Relaxed crystal structures

MgTa2N3 (P63/mcm), relaxed in LDA:
{"group": "P6_3/mcm", "cell": {"a": 5.158, "c": 10.305}, "sites": [["Mg", "4d", "1/3", "2/3", 0], ["Ta", "2b", 0, 0, 0], ["Ta", "6g", 0.3358, 0, 0.25], ["N", "12k", 0.3304, 0, 0.6206]]}
